Relaxed structures: Fm-3m Au(111) on Pm-3m Ti3AlC(100)

12 cells of Au(111) on 5 of Ti3AlC(100), with [10-1] along [011]; the film is strained by +1.2% and −2.6% in the plane and +0.9% along its normal. The learned potential PET-MAD placed the film on the substrate, for up to three pairs of terminations. DFT then relaxed up to 6 Å on each side of the interface, with the rest of the substrate held and the rest of the film rigid, and the same atoms of each slab alone.

The interface (Al15Au60C15Ti45), relaxed in r2SCAN+rVV10:
135
Lattice="4.163 4.163 0 -12.4889 8.326 0 0 0 35.84" pbc="T T F"
C -2.082 2.08 6.726
C 2.081 2.08 6.726
C -6.245 6.243 6.726
C -2.082 6.243 6.726
C -6.245 10.406 6.726
Ti 0 2.081 7.014
Ti -2.083 4.161 7.013
Ti 2.08 4.161 7.013
Ti -8.326 6.244 7.014
Ti -4.163 6.244 7.014
Ti 0 6.244 7.014
Ti -10.409 8.324 7.013
Ti -6.246 8.324 7.013
Ti -2.083 8.324 7.013
Ti -8.326 10.407 7.014
Al -0.002 0.001 8.913
Ti -2.083 2.081 8.943
Ti 2.08 2.081 8.943
Al -4.164 4.164 8.913
Al -0.002 4.164 8.913
Ti -6.246 6.244 8.943
Ti -2.083 6.244 8.943
Al -8.327 8.327 8.913
Al -4.164 8.327 8.913
Ti -6.246 10.407 8.943
C -2.085 2.08 10.998
Ti -0.004 2.078 11.008
C 2.078 2.08 10.998
Ti -6.243 4.162 11.01
Ti -2.08 4.162 11.01
Ti 2.083 4.162 11.01
Ti -8.33 6.241 11.008
C -6.248 6.243 10.998
Ti -4.167 6.241 11.008
C -2.085 6.243 10.998
Ti -0.004 6.241 11.008
Ti -10.406 8.325 11.01
Ti -6.243 8.325 11.01
Ti -8.33 10.404 11.008
C -6.248 10.406 10.998
Al 0.001 0.001 13.074
Ti -2.079 2.082 13.081
Ti 2.08 2.082 13.083
Al -4.161 4.168 13.067
Al 0.003 4.162 13.077
Ti -6.243 6.249 13.077
Ti -2.074 6.244 13.075
Al -8.327 8.325 13.074
Al -4.158 8.328 13.063
Ti -6.243 10.406 13.076
Ti -6.233 4.175 15.141
Ti -2.083 4.175 15.147
Ti -8.316 6.236 15.14
Ti -4.156 6.271 15.139
C -2.08 6.256 15.143
Ti 0 6.261 15.144
Ti -6.228 8.324 15.14
C -2.082 2.091 15.161
Ti 0 2.072 15.168
Ti 2.094 4.168 15.163
C -6.236 6.248 15.153
Ti -10.415 8.321 15.158
C -10.404 10.408 15.166
Ti -8.319 10.411 15.15
C -6.236 10.404 15.152
Al -0.021 4.184 17.069
Al -12.457 8.33 17.143
Al -8.313 8.291 17.052
Ti -2.054 2.024 17.227
Al -4.159 4.197 17.177
Ti -6.173 6.267 17.232
Ti -2.111 6.353 17.211
Al -4.156 8.361 17.212
Ti -6.281 10.387 17.218
Ti -10.378 10.411 17.253
Au -2.146 4.303 18.917
Au -8.182 6.204 19.037
Au -6.245 4.229 19.124
Au -4.131 6.247 19.148
Au -0.092 6.457 19.053
Au -6.036 8.233 19.19
Au 1.04 1.099 19.531
Au 3.203 3.271 19.464
Au 0.528 3.784 19.499
Au -8.746 8.916 19.451
Au -1.621 1.757 19.846
Au -6.632 10.933 19.773
Au -1.969 6.228 21.272
Au -3.997 4.128 21.733
Au -7.384 7.501 21.754
Au 1.567 2.748 21.929
Au -1.255 3.539 21.947
Au -6.705 4.766 21.865
Au 0.753 5.561 21.948
Au -4.649 6.843 21.87
Au -5.286 9.593 21.863
Au -0.462 0.6 22.036
Au -10.144 8.279 21.997
Au -8.132 10.287 21.999
Au 0.001 2.235 24.284
Au -2.775 2.929 24.284
Au 2.082 4.316 24.284
Au -0.693 5.01 24.284
Au -3.469 5.704 24.284
Au -6.244 6.398 24.284
Au -9.019 7.092 24.284
Au -1.387 7.785 24.284
Au -4.162 8.479 24.284
Au -6.938 9.173 24.284
Au -9.713 9.867 24.284
Au -7.631 11.948 24.284
Au -1.613 1.764 26.68
Au 0.468 3.845 26.68
Au -2.307 4.539 26.68
Au -5.082 5.233 26.68
Au -7.858 5.927 26.68
Au -0.226 6.621 26.68
Au -3.001 7.315 26.68
Au -5.776 8.008 26.68
Au -8.552 8.702 26.68
Au -11.327 9.396 26.68
Au -6.47 10.784 26.68
Au -9.245 11.478 26.68
Au -0.451 0.605 29.136
Au 1.631 2.687 29.136
Au -1.144 3.381 29.136
Au -3.92 4.074 29.136
Au -6.695 4.768 29.136
Au 0.937 5.462 29.136
Au -1.838 6.156 29.136
Au -4.614 6.85 29.136
Au -7.389 7.543 29.136
Au -10.164 8.237 29.136
Au -5.308 9.625 29.136
Au -8.083 10.319 29.136

The strained slab of Fm-3m Au(111) alone (Au60), relaxed in r2SCAN+rVV10:
60
Lattice="4.163 4.163 0 -12.4889 8.326 0 0 0 23.04" pbc="T T F"
Au 1.128 1.177 6.707
Au -1.647 1.87 6.706
Au 3.209 3.258 6.707
Au 0.434 3.953 6.706
Au -2.342 4.645 6.706
Au -5.117 5.34 6.707
Au -7.893 6.033 6.706
Au -0.26 6.728 6.706
Au -3.035 7.42 6.706
Au -5.811 8.115 6.706
Au -8.586 8.808 6.707
Au -6.505 10.89 6.706
Au -0.481 0.683 9.138
Au 1.601 2.764 9.138
Au -1.174 3.458 9.137
Au -3.949 4.152 9.138
Au -6.725 4.846 9.137
Au 0.907 5.539 9.138
Au -1.868 6.233 9.137
Au -4.643 6.928 9.138
Au -7.418 7.621 9.137
Au -10.194 8.315 9.138
Au -5.337 9.703 9.138
Au -8.112 10.396 9.138
Au 0.005 2.277 11.523
Au -2.77 2.971 11.523
Au 2.086 4.359 11.523
Au -0.689 5.053 11.523
Au -3.464 5.747 11.523
Au -6.24 6.44 11.523
Au -9.015 7.134 11.523
Au -1.383 7.828 11.523
Au -4.158 8.522 11.523
Au -6.933 9.216 11.523
Au -9.709 9.909 11.523
Au -7.627 11.991 11.523
Au -1.609 1.807 13.919
Au 0.472 3.888 13.919
Au -2.303 4.582 13.919
Au -5.078 5.276 13.919
Au -7.854 5.97 13.919
Au -0.221 6.663 13.919
Au -2.997 7.357 13.919
Au -5.772 8.051 13.919
Au -8.547 8.745 13.919
Au -11.323 9.439 13.919
Au -6.466 10.826 13.919
Au -9.241 11.52 13.919
Au -0.446 0.648 16.375
Au 1.635 2.729 16.375
Au -1.14 3.423 16.375
Au -3.916 4.117 16.375
Au -6.691 4.811 16.375
Au 0.941 5.505 16.375
Au -1.834 6.199 16.375
Au -4.609 6.892 16.375
Au -7.385 7.586 16.375
Au -10.16 8.28 16.375
Au -5.303 9.668 16.375
Au -8.079 10.361 16.375

The interface (Al15Au60C15Ti45), relaxed in r2SCAN+rVV10:
135
Lattice="4.163 4.163 0 -12.4889 8.326 0 0 0 35.84" pbc="T T F"
Ti -2.082 2.083 6.697
Ti 2.081 2.083 6.697
Ti -6.245 6.246 6.697
Ti -2.082 6.246 6.697
Ti -6.245 10.409 6.697
Al 0.003 0.002 6.78
Al -4.16 4.165 6.78
Al 0.003 4.165 6.78
Al -8.323 8.328 6.78
Al -4.16 8.328 6.78
C -2.081 2.081 8.711
Ti 0 2.081 8.72
C 2.082 2.081 8.711
Ti -6.241 4.162 8.722
Ti -2.078 4.162 8.722
Ti 2.085 4.162 8.722
Ti -8.326 6.244 8.72
C -6.244 6.244 8.711
Ti -4.163 6.244 8.72
C -2.081 6.244 8.711
Ti 0 6.244 8.72
Ti -10.404 8.325 8.722
Ti -6.241 8.325 8.722
Ti -8.326 10.407 8.72
C -6.244 10.407 8.711
Al 0.001 0.003 10.794
Ti -2.079 2.082 10.787
Al -4.162 4.166 10.794
Al 0.001 4.166 10.794
Ti -6.241 6.245 10.787
Ti -2.078 6.245 10.787
Al -8.325 8.329 10.794
Al -4.162 8.329 10.794
Ti -10.404 10.408 10.787
Ti -6.241 10.408 10.787
Ti 0.005 2.153 12.842
Ti -2.118 4.154 12.842
Ti -4.171 6.222 12.843
C -2.086 6.24 12.838
Ti -10.486 8.327 12.845
Ti -6.181 8.33 12.841
Ti -8.325 10.329 12.843
C -2.082 2.079 12.884
C 2.084 2.083 12.878
Ti 2.161 4.165 12.851
C -6.247 6.244 12.883
Ti -0.001 6.2 12.872
Ti -8.324 6.316 12.853
Ti -2.111 8.325 12.875
C -6.242 10.41 12.873
Al -0.01 4.168 14.932
Ti -2.132 6.192 14.878
Al -12.479 8.323 14.924
Al -8.332 8.332 14.928
Al -4.155 8.328 14.943
Ti -6.246 10.415 14.942
Ti -2.035 2.06 14.961
Ti 2.096 2.096 14.951
Al -4.195 4.13 14.976
Ti -6.256 6.295 14.961
C -2.07 6.238 16.878
C -2.03 2.027 17.025
C -6.285 6.289 17.031
C -10.376 10.423 16.966
C -6.246 10.45 16.957
Ti -2.269 4.135 17.144
Ti -4.174 6.111 17.135
Ti -2.23 8.286 17.141
Ti -0.04 6.024 17.151
Ti 0.077 2.545 17.268
Ti 2.61 4.19 17.309
Ti -8.305 6.688 17.27
Ti -10.847 8.329 17.26
Ti -5.852 8.398 17.257
Ti -8.323 9.965 17.261
Au -4.017 7.904 19.281
Au -2.684 2.254 19.431
Au -0.665 4.377 19.365
Au -6.147 5.846 19.353
Au -3.42 5.034 19.537
Au -1.249 7.192 19.532
Au -7.256 8.394 19.528
Au -0.085 1.351 19.633
Au -7.887 11.186 19.601
Au 1.854 3.487 19.74
Au -9.292 6.24 19.691
Au -9.875 9.029 19.667
Au -2.409 3.754 21.944
Au -0.327 5.825 21.944
Au -3.066 6.545 21.938
Au -5.836 7.213 21.865
Au -3.745 9.263 21.918
Au 0.298 3.013 22.029
Au -5.161 4.481 21.986
Au 2.406 5.132 22.014
Au -8.643 7.833 22.047
Au -6.61 9.917 22.03
Au -11.438 8.545 22.06
Au -9.376 10.641 22.051
Au 1.551 1.831 24.379
Au -1.224 2.524 24.379
Au -3.999 3.218 24.379
Au 3.633 3.912 24.379
Au 0.858 4.606 24.379
Au -1.918 5.3 24.379
Au -4.693 5.994 24.379
Au -7.468 6.687 24.379
Au -10.244 7.381 24.379
Au -2.612 8.075 24.379
Au -5.387 8.769 24.379
Au -8.162 9.463 24.379
Au -0.063 1.36 26.775
Au -2.838 2.054 26.775
Au 2.019 3.441 26.775
Au -0.756 4.135 26.775
Au -3.532 4.829 26.775
Au -6.307 5.523 26.775
Au -9.082 6.217 26.775
Au -1.45 6.91 26.775
Au -4.226 7.604 26.775
Au -7.001 8.298 26.775
Au -9.776 8.992 26.775
Au -7.695 11.073 26.775
Au 0.406 2.976 29.231
Au -2.369 3.67 29.231
Au -5.144 4.364 29.231
Au 2.488 5.058 29.231
Au -0.288 5.752 29.231
Au -3.063 6.446 29.231
Au -5.838 7.139 29.231
Au -8.614 7.833 29.231
Au -11.389 8.527 29.231
Au -3.757 9.221 29.231
Au -6.532 9.915 29.231
Au -9.307 10.608 29.231
